Relaxed structures from a DFT study of these cases:
- a 2-atom Ni cluster on bare NiSi(010), in the setting Pnma, whose b is the shortest axis
- a single Ni adatom on bare NiSi(010), in the setting Pnma, whose b is the shortest axis
- a 3-atom Ni cluster on bare NiSi(010), in the setting Pnma, whose b is the shortest axis

They can include metastable forms and reference structures, such as a clean host or a free molecule. Learned potentials proposed many of the starting structures, and made any amorphous part.

A slab (Ni41Si40), relaxed in r2SCAN+rVV10 with the first 32 atoms held:
81
Lattice="10.1792 0 0 0 11.0949 0 0 0 25.1" pbc="T T F"
Si 4.181 0.468 2
Si 9.271 0.468 2
Si 1.636 2.305 2
Si 6.726 2.305 2
Ni 5.048 3.819 2
Ni 10.138 3.819 2
Ni 2.504 4.502 2
Ni 7.593 4.502 2
Si 4.181 6.016 2
Si 9.271 6.016 2
Si 1.636 7.853 2
Si 6.726 7.853 2
Ni 5.048 9.367 2
Ni 10.138 9.367 2
Ni 2.504 10.049 2
Ni 7.593 10.049 2
Ni 2.586 1.046 3.674
Ni 7.676 1.046 3.674
Ni 0.041 1.728 3.674
Ni 5.131 1.728 3.674
Si 3.453 3.242 3.674
Si 8.543 3.242 3.674
Si 0.908 5.079 3.674
Si 5.998 5.079 3.674
Ni 2.586 6.593 3.674
Ni 7.676 6.593 3.674
Ni 0.041 7.276 3.674
Ni 5.131 7.276 3.674
Si 3.453 8.79 3.674
Si 8.543 8.79 3.674
Si 0.908 10.627 3.674
Si 5.998 10.627 3.674
Si 9.28 5.9 5.231
Si 1.636 7.977 5.25
Si 6.726 7.967 5.23
Si 6.699 2.281 5.343
Ni 7.569 4.446 5.333
Si 4.176 5.919 5.251
Ni 5.026 9.426 5.347
Ni 7.59 10.11 5.338
Si 4.171 0.528 5.419
Si 9.271 0.546 5.41
Si 1.611 2.211 5.432
Ni 5.019 3.768 5.358
Ni 10.126 3.754 5.371
Ni 2.483 4.428 5.365
Ni 10.112 9.447 5.37
Ni 2.482 10.119 5.385
Ni 7.683 6.596 6.709
Ni 0.034 7.272 6.744
Ni 2.586 6.618 6.766
Ni 5.142 7.273 6.775
Si 0.885 5.147 6.948
Si 5.987 5.135 6.94
Ni 7.658 1.145 7.029
Si 8.491 8.728 6.96
Si 3.468 8.758 6.968
Ni 5.121 1.704 7.145
Si 3.482 3.261 7.13
Si 8.519 3.318 7.138
Si 6.122 10.5 7.092
Ni 2.546 1.074 7.24
Si 0.86 10.595 7.183
Ni 10.146 1.672 7.254
Ni 2.478 4.771 8.511
Si 1.58 2.656 8.634
Ni 4.98 4.101 8.586
Ni 10.057 4.078 8.575
Ni 7.534 4.869 8.572
Si 4.216 6.291 8.643
Si 9.364 6.284 8.624
Si 1.734 7.667 8.605
Ni 5.081 9.098 8.571
Ni 10.066 9.054 8.556
Ni 2.458 9.848 8.567
Si 8.991 0.074 8.69
Si 4.175 0.17 8.728
Si 6.705 2.671 8.728
Si 6.725 7.34 8.672
Ni 7.515 9.486 8.777
Ni 6.367 0.487 9.056

A slab (Ni41Si40), relaxed in r2SCAN+rVV10 with the first 32 atoms held:
81
Lattice="10.1792 0 0 0 11.0949 0 0 0 25.1" pbc="T T F"
Si 4.181 0.468 2
Si 9.271 0.468 2
Si 1.636 2.305 2
Si 6.726 2.305 2
Ni 5.048 3.819 2
Ni 10.138 3.819 2
Ni 2.504 4.502 2
Ni 7.593 4.502 2
Si 4.181 6.016 2
Si 9.271 6.016 2
Si 1.636 7.853 2
Si 6.726 7.853 2
Ni 5.048 9.367 2
Ni 10.138 9.367 2
Ni 2.504 10.049 2
Ni 7.593 10.049 2
Ni 2.586 1.046 3.674
Ni 7.676 1.046 3.674
Ni 0.041 1.728 3.674
Ni 5.131 1.728 3.674
Si 3.453 3.242 3.674
Si 8.543 3.242 3.674
Si 0.908 5.079 3.674
Si 5.998 5.079 3.674
Ni 2.586 6.593 3.674
Ni 7.676 6.593 3.674
Ni 0.041 7.276 3.674
Ni 5.131 7.276 3.674
Si 3.453 8.79 3.674
Si 8.543 8.79 3.674
Si 0.908 10.627 3.674
Si 5.998 10.627 3.674
Si 4.19 0.367 5.242
Si 1.637 2.406 5.241
Si 9.265 0.384 5.263
Si 6.729 2.418 5.26
Ni 10.118 3.869 5.346
Ni 2.502 4.555 5.336
Si 1.61 7.837 5.337
Ni 2.482 10.003 5.332
Ni 5.024 3.889 5.366
Ni 7.572 4.565 5.383
Si 4.184 6.085 5.404
Si 9.263 6.067 5.414
Si 6.698 7.764 5.428
Ni 5.037 9.31 5.369
Ni 10.111 9.324 5.358
Ni 7.574 9.983 5.363
Ni 2.6 1.051 6.739
Ni 7.678 1.07 6.794
Ni 0.053 1.73 6.8
Ni 5.129 1.725 6.768
Si 0.902 10.684 6.945
Si 3.406 3.184 6.966
Si 8.559 3.216 6.978
Ni 2.57 6.693 7.016
Si 5.978 10.691 6.956
Si 1.035 4.956 7.082
Ni 0.035 7.251 7.133
Si 8.566 8.798 7.115
Si 3.434 8.865 7.129
Si 5.947 5.044 7.175
Ni 7.637 6.614 7.225
Ni 5.056 7.215 7.244
Ni 7.572 10.29 8.513
Si 4.275 0.718 8.633
Si 9.314 0.704 8.649
Si 6.822 2.143 8.615
Ni 4.973 3.523 8.566
Ni 10.175 3.585 8.574
Ni 7.547 4.319 8.569
Si 6.672 8.181 8.633
Ni 4.971 9.608 8.576
Ni 10.072 9.616 8.573
Ni 2.446 10.399 8.577
Si 1.612 1.785 8.7
Si 3.889 5.624 8.686
Si 9.264 5.737 8.725
Si 1.629 8.207 8.722
Ni 2.423 3.927 8.785
Ni 1.281 6.029 9.048

A slab (Ni41Si40), relaxed in RPBE with the first 32 atoms held:
81
Lattice="10.1792 0 0 0 11.0949 0 0 0 25.1" pbc="T T F"
Si 4.181 0.468 2
Si 9.271 0.468 2
Si 1.636 2.305 2
Si 6.726 2.305 2
Ni 5.048 3.819 2
Ni 10.138 3.819 2
Ni 2.504 4.502 2
Ni 7.593 4.502 2
Si 4.181 6.016 2
Si 9.271 6.016 2
Si 1.636 7.853 2
Si 6.726 7.853 2
Ni 5.048 9.367 2
Ni 10.138 9.367 2
Ni 2.504 10.049 2
Ni 7.593 10.049 2
Ni 2.586 1.046 3.674
Ni 7.676 1.046 3.674
Ni 0.041 1.728 3.674
Ni 5.131 1.728 3.674
Si 3.453 3.242 3.674
Si 8.543 3.242 3.674
Si 0.908 5.079 3.674
Si 5.998 5.079 3.674
Ni 2.586 6.593 3.674
Ni 7.676 6.593 3.674
Ni 0.041 7.276 3.674
Ni 5.131 7.276 3.674
Si 3.453 8.79 3.674
Si 8.543 8.79 3.674
Si 0.908 10.627 3.674
Si 5.998 10.627 3.674
Si 4.193 0.372 5.306
Si 9.28 0.393 5.328
Si 1.648 2.391 5.314
Si 6.738 2.415 5.317
Ni 5.02 3.911 5.429
Ni 10.113 3.893 5.421
Ni 2.487 4.577 5.422
Si 1.611 7.778 5.427
Ni 5.026 9.281 5.436
Ni 10.101 9.303 5.43
Ni 2.475 9.98 5.404
Ni 7.567 9.965 5.421
Ni 7.565 4.593 5.455
Si 4.186 6.142 5.499
Si 9.273 6.125 5.513
Si 6.714 7.711 5.528
Ni 2.619 1.053 6.866
Ni 7.692 1.069 6.875
Ni 0.073 1.723 6.909
Ni 5.148 1.717 6.859
Si 3.43 3.222 7.088
Si 8.554 3.242 7.099
Si 0.911 10.645 7.074
Si 5.981 10.649 7.076
Ni 2.566 6.696 7.186
Si 1.032 4.876 7.28
Si 5.951 4.976 7.342
Ni 0.02 7.261 7.316
Si 3.44 8.916 7.294
Si 8.561 8.899 7.295
Ni 7.638 6.625 7.418
Ni 5.07 7.211 7.421
Ni 4.984 3.393 8.82
Ni 10.129 3.436 8.845
Ni 7.531 4.227 8.816
Ni 4.96 9.688 8.822
Ni 10.06 9.726 8.825
Ni 7.539 10.449 8.79
Ni 2.45 10.468 8.828
Si 4.315 0.85 8.87
Si 9.32 0.877 8.901
Si 1.655 1.703 8.928
Si 6.865 1.976 8.859
Si 3.913 5.594 8.881
Si 9.257 5.693 8.94
Si 1.622 8.242 8.93
Si 6.688 8.239 8.852
Ni 2.437 3.864 9.001
Ni 1.299 6.022 9.274

A slab (Ni42Si40), relaxed in r2SCAN+rVV10 with the first 32 atoms held:
82
Lattice="10.1792 0 0 0 11.0949 0 0 0 25.1" pbc="T T F"
Si 4.181 0.468 2
Si 9.271 0.468 2
Si 1.636 2.305 2
Si 6.726 2.305 2
Ni 5.048 3.819 2
Ni 10.138 3.819 2
Ni 2.504 4.502 2
Ni 7.593 4.502 2
Si 4.181 6.016 2
Si 9.271 6.016 2
Si 1.636 7.853 2
Si 6.726 7.853 2
Ni 5.048 9.367 2
Ni 10.138 9.367 2
Ni 2.504 10.049 2
Ni 7.593 10.049 2
Ni 2.586 1.046 3.674
Ni 7.676 1.046 3.674
Ni 0.041 1.728 3.674
Ni 5.131 1.728 3.674
Si 3.453 3.242 3.674
Si 8.543 3.242 3.674
Si 0.908 5.079 3.674
Si 5.998 5.079 3.674
Ni 2.586 6.593 3.674
Ni 7.676 6.593 3.674
Ni 0.041 7.276 3.674
Ni 5.131 7.276 3.674
Si 3.453 8.79 3.674
Si 8.543 8.79 3.674
Si 0.908 10.627 3.674
Si 5.998 10.627 3.674
Si 9.275 0.343 5.243
Si 4.184 0.374 5.242
Si 6.728 2.416 5.228
Si 1.633 2.407 5.259
Ni 5.019 3.872 5.339
Ni 5.042 9.322 5.334
Ni 10.114 3.894 5.368
Ni 2.475 4.553 5.377
Ni 7.582 4.558 5.353
Si 4.155 6.045 5.362
Si 9.251 6.108 5.432
Si 1.625 7.782 5.436
Si 6.723 7.807 5.37
Ni 10.117 9.296 5.39
Ni 2.488 9.988 5.356
Ni 7.568 9.98 5.365
Ni 7.679 1.049 6.726
Ni 5.154 1.729 6.748
Ni 2.599 1.052 6.779
Ni 0.03 1.711 6.758
Si 3.461 3.191 6.963
Si 8.492 3.18 6.955
Ni 5.142 7.205 7.001
Si 0.918 10.664 6.963
Si 5.962 10.69 6.953
Si 6.025 4.977 7.109
Si 0.9 5.067 7.142
Ni 7.648 6.658 7.119
Si 3.606 8.923 7.104
Ni 2.573 6.605 7.179
Si 8.465 8.831 7.203
Ni 10.171 7.24 7.278
Ni 10.081 3.559 8.513
Si 9.409 0.649 8.613
Si 1.626 2.009 8.65
Ni 5.022 3.47 8.613
Ni 2.395 4.199 8.585
Ni 10.098 9.556 8.559
Ni 2.535 10.327 8.562
Ni 7.519 10.418 8.588
Si 4.115 1.057 8.723
Si 6.802 1.924 8.654
Ni 7.503 4.125 8.687
Si 9.111 5.665 8.671
Si 1.654 8.155 8.723
Si 4.06 5.636 8.837
Si 6.444 8.316 8.817
Ni 4.964 10.009 8.784
Ni 6.19 6.129 9.091
Ni 3.863 7.848 9.057

A slab (Ni42Si40), relaxed in r2SCAN+rVV10 with the first 32 atoms held:
82
Lattice="10.1792 0 0 0 11.0949 0 0 0 25.1" pbc="T T F"
Si 4.181 0.468 2
Si 9.271 0.468 2
Si 1.636 2.305 2
Si 6.726 2.305 2
Ni 5.048 3.819 2
Ni 10.138 3.819 2
Ni 2.504 4.502 2
Ni 7.593 4.502 2
Si 4.181 6.016 2
Si 9.271 6.016 2
Si 1.636 7.853 2
Si 6.726 7.853 2
Ni 5.048 9.367 2
Ni 10.138 9.367 2
Ni 2.504 10.049 2
Ni 7.593 10.049 2
Ni 2.586 1.046 3.674
Ni 7.676 1.046 3.674
Ni 0.041 1.728 3.674
Ni 5.131 1.728 3.674
Si 3.453 3.242 3.674
Si 8.543 3.242 3.674
Si 0.908 5.079 3.674
Si 5.998 5.079 3.674
Ni 2.586 6.593 3.674
Ni 7.676 6.593 3.674
Ni 0.041 7.276 3.674
Ni 5.131 7.276 3.674
Si 3.453 8.79 3.674
Si 8.543 8.79 3.674
Si 0.908 10.627 3.674
Si 5.998 10.627 3.674
Si 4.179 5.899 5.248
Si 9.272 5.893 5.218
Si 1.637 7.993 5.232
Si 6.732 7.959 5.231
Ni 7.561 4.443 5.34
Ni 7.586 10.1 5.337
Si 4.17 0.547 5.44
Si 9.267 0.521 5.374
Si 1.618 2.207 5.436
Si 6.699 2.272 5.363
Ni 5.017 3.76 5.381
Ni 10.126 3.757 5.357
Ni 2.477 4.419 5.371
Ni 5.032 9.437 5.361
Ni 10.11 9.446 5.371
Ni 2.482 10.128 5.396
Ni 2.57 6.61 6.722
Ni 7.698 6.593 6.725
Ni 0.038 7.273 6.7
Ni 5.148 7.264 6.746
Ni 7.683 1.116 7.003
Si 0.851 5.146 6.951
Si 6.005 5.133 6.958
Si 3.461 8.741 6.954
Si 8.503 8.725 6.954
Ni 0.012 1.667 7.131
Si 8.564 3.348 7.116
Si 6.162 10.47 7.127
Ni 5.115 1.717 7.192
Si 3.454 3.265 7.162
Si 0.831 10.589 7.219
Ni 2.54 1.085 7.289
Ni 2.447 4.802 8.508
Ni 4.94 4.166 8.6
Ni 7.564 4.871 8.614
Si 4.16 6.373 8.646
Si 9.343 6.425 8.649
Si 1.77 7.642 8.601
Ni 5.07 9.03 8.567
Ni 10.064 8.981 8.584
Ni 2.467 9.84 8.558
Si 4.207 0.14 8.725
Si 1.478 2.685 8.665
Ni 10.04 4.215 8.69
Si 6.678 7.25 8.714
Si 8.98 0.009 8.819
Ni 7.509 9.398 8.792
Si 6.586 2.701 8.859
Ni 6.415 0.481 9.061
Ni 8.716 2.204 9.093

A slab (Ni42Si40), relaxed in RPBE with the first 32 atoms held:
82
Lattice="10.1792 0 0 0 11.0949 0 0 0 25.1" pbc="T T F"
Si 4.181 0.468 2
Si 9.271 0.468 2
Si 1.636 2.305 2
Si 6.726 2.305 2
Ni 5.048 3.819 2
Ni 10.138 3.819 2
Ni 2.504 4.502 2
Ni 7.593 4.502 2
Si 4.181 6.016 2
Si 9.271 6.016 2
Si 1.636 7.853 2
Si 6.726 7.853 2
Ni 5.048 9.367 2
Ni 10.138 9.367 2
Ni 2.504 10.049 2
Ni 7.593 10.049 2
Ni 2.586 1.046 3.674
Ni 7.676 1.046 3.674
Ni 0.041 1.728 3.674
Ni 5.131 1.728 3.674
Si 3.453 3.242 3.674
Si 8.543 3.242 3.674
Si 0.908 5.079 3.674
Si 5.998 5.079 3.674
Ni 2.586 6.593 3.674
Ni 7.676 6.593 3.674
Ni 0.041 7.276 3.674
Ni 5.131 7.276 3.674
Si 3.453 8.79 3.674
Si 8.543 8.79 3.674
Si 0.908 10.627 3.674
Si 5.998 10.627 3.674
Si 4.192 0.409 5.327
Si 9.286 0.364 5.312
Si 1.645 2.386 5.334
Si 6.73 2.389 5.308
Ni 5.019 3.887 5.412
Ni 10.11 3.905 5.43
Ni 2.468 4.57 5.442
Ni 7.572 4.575 5.426
Si 4.162 6.093 5.447
Si 6.721 7.765 5.445
Ni 5.026 9.309 5.414
Ni 2.484 9.976 5.429
Ni 7.568 9.97 5.42
Si 9.266 6.15 5.525
Si 1.639 7.735 5.531
Ni 10.114 9.276 5.457
Ni 2.618 1.063 6.919
Ni 7.702 1.051 6.858
Ni 0.048 1.71 6.877
Ni 5.176 1.725 6.914
Si 3.473 3.237 7.085
Si 8.501 3.223 7.084
Si 0.917 10.627 7.095
Si 5.99 10.645 7.07
Ni 5.141 7.202 7.157
Si 6.049 4.918 7.276
Si 0.89 4.985 7.315
Ni 2.569 6.597 7.348
Ni 7.655 6.681 7.258
Si 8.479 8.891 7.342
Si 3.611 9.015 7.295
Ni 10.178 7.226 7.454
Si 9.431 0.75 8.846
Ni 10.057 3.458 8.781
Ni 2.394 4.112 8.827
Ni 10.084 9.607 8.804
Ni 2.49 10.444 8.834
Ni 7.531 10.478 8.837
Si 6.792 1.79 8.9
Si 1.615 1.879 8.904
Ni 5.013 3.436 8.871
Ni 7.5 4.013 8.941
Si 9.079 5.638 8.878
Si 1.655 8.174 8.932
Si 4.105 1.157 8.984
Si 4.054 5.622 9.044
Si 6.455 8.339 9.004
Ni 4.984 10.103 9.001
Ni 6.231 6.111 9.297
Ni 3.892 7.868 9.272

A slab (Ni43Si40), relaxed in r2SCAN+rVV10 with the first 32 atoms held:
83
Lattice="10.1792 0 0 0 11.0949 0 0 0 25.1" pbc="T T F"
Si 4.181 0.468 2
Si 9.271 0.468 2
Si 1.636 2.305 2
Si 6.726 2.305 2
Ni 5.048 3.819 2
Ni 10.138 3.819 2
Ni 2.504 4.502 2
Ni 7.593 4.502 2
Si 4.181 6.016 2
Si 9.271 6.016 2
Si 1.636 7.853 2
Si 6.726 7.853 2
Ni 5.048 9.367 2
Ni 10.138 9.367 2
Ni 2.504 10.049 2
Ni 7.593 10.049 2
Ni 2.586 1.046 3.674
Ni 7.676 1.046 3.674
Ni 0.041 1.728 3.674
Ni 5.131 1.728 3.674
Si 3.453 3.242 3.674
Si 8.543 3.242 3.674
Si 0.908 5.079 3.674
Si 5.998 5.079 3.674
Ni 2.586 6.593 3.674
Ni 7.676 6.593 3.674
Ni 0.041 7.276 3.674
Ni 5.131 7.276 3.674
Si 3.453 8.79 3.674
Si 8.543 8.79 3.674
Si 0.908 10.627 3.674
Si 5.998 10.627 3.674
Si 4.182 5.92 5.248
Si 1.62 2.279 5.346
Ni 10.131 3.78 5.331
Ni 2.48 4.456 5.332
Si 9.27 5.939 5.265
Si 1.625 7.919 5.265
Si 6.717 7.942 5.271
Ni 10.116 9.405 5.348
Ni 2.496 10.078 5.327
Si 4.195 0.528 5.404
Si 9.239 0.491 5.368
Si 6.717 2.246 5.447
Ni 5.035 3.769 5.366
Ni 7.581 4.448 5.363
Ni 5.03 9.436 5.381
Ni 7.563 10.095 5.385
Ni 2.612 6.59 6.789
Ni 7.67 6.602 6.804
Ni 0.07 7.22 6.829
Ni 5.109 7.27 6.784
Si 0.931 5.087 6.949
Si 8.559 8.723 6.943
Ni 2.589 1.053 6.955
Ni 0.053 1.643 6.974
Si 5.987 5.101 6.97
Si 3.388 8.733 6.951
Si 3.402 3.316 7.078
Si 8.757 3.44 7.126
Si 0.987 10.507 7.108
Ni 7.661 1.082 7.215
Ni 5.102 1.707 7.232
Si 5.946 10.656 7.172
Ni 4.938 9.187 8.523
Ni 4.987 3.986 8.613
Ni 7.615 4.792 8.561
Si 4.367 6.171 8.645
Ni 10.095 9.006 8.616
Ni 7.51 9.789 8.553
Si 9.236 0.132 8.729
Si 6.764 2.644 8.706
Ni 2.46 4.856 8.67
Si 6.619 7.615 8.652
Ni 2.34 9.503 8.724
Si 3.8 0.139 8.782
Ni 10.054 4.758 8.845
Si 8.989 6.831 8.848
Si 1.556 7.23 8.762
Ni 1.213 0.69 9.034
Ni 3.258 2.301 9.05
Ni 9.037 2.367 9.059
Si 1.141 2.942 9.239

A slab (Ni43Si40), relaxed in r2SCAN+rVV10 with the first 32 atoms held:
83
Lattice="10.1792 0 0 0 11.0949 0 0 0 25.1" pbc="T T F"
Si 4.181 0.468 2
Si 9.271 0.468 2
Si 1.636 2.305 2
Si 6.726 2.305 2
Ni 5.048 3.819 2
Ni 10.138 3.819 2
Ni 2.504 4.502 2
Ni 7.593 4.502 2
Si 4.181 6.016 2
Si 9.271 6.016 2
Si 1.636 7.853 2
Si 6.726 7.853 2
Ni 5.048 9.367 2
Ni 10.138 9.367 2
Ni 2.504 10.049 2
Ni 7.593 10.049 2
Ni 2.586 1.046 3.674
Ni 7.676 1.046 3.674
Ni 0.041 1.728 3.674
Ni 5.131 1.728 3.674
Si 3.453 3.242 3.674
Si 8.543 3.242 3.674
Si 0.908 5.079 3.674
Si 5.998 5.079 3.674
Ni 2.586 6.593 3.674
Ni 7.676 6.593 3.674
Ni 0.041 7.276 3.674
Ni 5.131 7.276 3.674
Si 3.453 8.79 3.674
Si 8.543 8.79 3.674
Si 0.908 10.627 3.674
Si 5.998 10.627 3.674
Si 4.194 0.437 5.297
Si 9.252 0.392 5.28
Si 1.638 2.375 5.278
Si 6.688 2.36 5.296
Ni 2.51 4.537 5.344
Si 4.169 6.048 5.348
Ni 5.043 9.342 5.311
Ni 5.023 3.85 5.35
Ni 10.13 3.869 5.366
Ni 7.573 4.531 5.353
Si 9.26 6.068 5.434
Si 6.74 7.8 5.391
Si 1.617 7.857 5.352
Ni 10.104 9.33 5.393
Ni 2.494 10.027 5.355
Ni 7.578 9.992 5.37
Ni 2.612 1.086 6.831
Ni 7.654 1.053 6.842
Ni 0.012 1.734 6.819
Ni 5.148 7.282 6.938
Si 5.962 10.629 6.938
Ni 5.159 1.669 6.982
Si 3.471 3.231 6.98
Si 8.535 3.251 6.988
Ni 2.625 6.743 6.98
Si 0.909 10.696 6.957
Si 1.117 4.992 7.08
Si 5.936 5.054 7.071
Ni 7.677 6.59 7.161
Ni 0.042 7.256 7.196
Si 8.446 8.739 7.16
Si 3.607 9.005 7.161
Ni 0.046 3.655 8.509
Ni 10.021 9.566 8.524
Ni 7.457 10.184 8.545
Si 6.911 2.24 8.643
Ni 7.53 4.407 8.604
Ni 2.405 10.446 8.645
Si 9.172 0.622 8.664
Ni 5.015 3.584 8.672
Si 9.298 5.744 8.71
Si 1.614 8.215 8.717
Si 1.255 1.565 8.831
Ni 4.821 10.237 8.771
Si 3.771 1.405 8.927
Si 6.095 8.347 8.889
Ni 2.497 3.522 8.953
Ni 5.803 6.118 9.044
Ni 1.417 5.968 9.056
Ni 3.781 7.709 9.057
Si 3.691 5.445 9.255

A slab (Ni43Si40), relaxed in r2SCAN+rVV10 with the first 32 atoms held:
83
Lattice="10.1792 0 0 0 11.0949 0 0 0 25.1" pbc="T T F"
Si 4.181 0.468 2
Si 9.271 0.468 2
Si 1.636 2.305 2
Si 6.726 2.305 2
Ni 5.048 3.819 2
Ni 10.138 3.819 2
Ni 2.504 4.502 2
Ni 7.593 4.502 2
Si 4.181 6.016 2
Si 9.271 6.016 2
Si 1.636 7.853 2
Si 6.726 7.853 2
Ni 5.048 9.367 2
Ni 10.138 9.367 2
Ni 2.504 10.049 2
Ni 7.593 10.049 2
Ni 2.586 1.046 3.674
Ni 7.676 1.046 3.674
Ni 0.041 1.728 3.674
Ni 5.131 1.728 3.674
Si 3.453 3.242 3.674
Si 8.543 3.242 3.674
Si 0.908 5.079 3.674
Si 5.998 5.079 3.674
Ni 2.586 6.593 3.674
Ni 7.676 6.593 3.674
Ni 0.041 7.276 3.674
Ni 5.131 7.276 3.674
Si 3.453 8.79 3.674
Si 8.543 8.79 3.674
Si 0.908 10.627 3.674
Si 5.998 10.627 3.674
Si 4.197 0.405 5.282
Si 9.272 0.384 5.267
Si 1.627 2.376 5.284
Si 6.706 2.355 5.282
Ni 7.582 4.521 5.332
Ni 5.045 9.33 5.332
Ni 7.57 10.006 5.341
Ni 5.022 3.853 5.351
Ni 10.127 3.883 5.378
Ni 2.479 4.538 5.391
Si 4.143 6.045 5.363
Si 9.267 6.078 5.4
Si 1.632 7.809 5.43
Si 6.722 7.816 5.369
Ni 10.122 9.32 5.366
Ni 2.493 10.011 5.35
Ni 2.588 1.04 6.829
Ni 7.691 1.028 6.832
Ni 0.026 1.717 6.834
Ni 5.17 1.663 6.897
Si 3.473 3.167 6.973
Si 8.497 3.188 6.951
Ni 7.683 6.569 7.006
Ni 5.125 7.217 6.962
Si 0.895 10.639 6.985
Si 6.009 10.613 6.979
Si 6.007 5.031 7.083
Si 0.875 5.137 7.129
Si 8.486 8.849 7.08
Si 3.634 8.979 7.116
Ni 2.57 6.663 7.202
Ni 0.021 7.282 7.208
Ni 10.065 3.687 8.507
Ni 2.41 4.292 8.538
Ni 5.021 3.521 8.609
Ni 7.504 4.244 8.617
Ni 10.066 9.534 8.631
Ni 2.502 10.305 8.579
Ni 7.549 10.314 8.646
Si 9.394 0.607 8.657
Si 1.571 2.125 8.651
Si 6.844 2.058 8.688
Si 4.118 5.708 8.749
Si 1.658 8.181 8.729
Si 9.1 5.788 8.775
Ni 4.894 10.228 8.82
Si 3.913 1.242 8.875
Ni 6.224 6.308 9.073
Ni 3.922 7.918 9.081
Ni 8.335 7.861 9.076
Si 6.212 8.513 9.337

A slab (Ni43Si40), relaxed in RPBE with the first 32 atoms held:
83
Lattice="10.1792 0 0 0 11.0949 0 0 0 25.1" pbc="T T F"
Si 4.181 0.468 2
Si 9.271 0.468 2
Si 1.636 2.305 2
Si 6.726 2.305 2
Ni 5.048 3.819 2
Ni 10.138 3.819 2
Ni 2.504 4.502 2
Ni 7.593 4.502 2
Si 4.181 6.016 2
Si 9.271 6.016 2
Si 1.636 7.853 2
Si 6.726 7.853 2
Ni 5.048 9.367 2
Ni 10.138 9.367 2
Ni 2.504 10.049 2
Ni 7.593 10.049 2
Ni 2.586 1.046 3.674
Ni 7.676 1.046 3.674
Ni 0.041 1.728 3.674
Ni 5.131 1.728 3.674
Si 3.453 3.242 3.674
Si 8.543 3.242 3.674
Si 0.908 5.079 3.674
Si 5.998 5.079 3.674
Ni 2.586 6.593 3.674
Ni 7.676 6.593 3.674
Ni 0.041 7.276 3.674
Ni 5.131 7.276 3.674
Si 3.453 8.79 3.674
Si 8.543 8.79 3.674
Si 0.908 10.627 3.674
Si 5.998 10.627 3.674
Si 9.279 0.425 5.355
Si 4.197 0.478 5.387
Si 1.647 2.33 5.37
Si 6.674 2.33 5.373
Ni 5.017 3.87 5.428
Ni 10.131 3.88 5.443
Ni 2.498 4.541 5.432
Ni 7.562 4.543 5.418
Si 4.16 6.112 5.441
Si 1.628 7.804 5.443
Ni 5.03 9.331 5.373
Ni 10.107 9.32 5.446
Ni 2.49 10.02 5.422
Ni 7.586 9.989 5.411
Si 9.267 6.108 5.524
Si 6.747 7.764 5.469
Ni 7.677 1.043 6.943
Ni 2.635 1.082 7.013
Ni 0.04 1.725 6.983
Si 5.994 10.56 7.036
Si 3.493 3.264 7.124
Si 8.524 3.274 7.102
Ni 5.155 7.308 7.102
Si 0.921 10.643 7.088
Ni 5.178 1.631 7.176
Si 5.941 5.039 7.225
Ni 2.619 6.744 7.164
Si 1.124 4.886 7.29
Ni 7.689 6.625 7.318
Si 8.459 8.832 7.303
Si 3.569 9.057 7.307
Ni 0.037 7.274 7.351
Ni 10.135 3.571 8.789
Ni 7.531 4.384 8.819
Ni 9.99 9.693 8.796
Ni 7.445 10.256 8.787
Si 9.1 0.804 8.943
Si 6.944 2.181 8.862
Ni 5.028 3.584 8.907
Si 9.281 5.769 8.927
Ni 4.827 10.344 8.934
Ni 2.368 10.458 8.914
Si 1.557 8.238 8.96
Si 1.259 1.518 9.08
Ni 2.479 3.524 9.145
Si 6.101 8.402 9.117
Si 3.791 1.441 9.181
Ni 1.388 5.977 9.285
Ni 5.827 6.149 9.258
Ni 3.776 7.788 9.281
Si 3.688 5.478 9.447
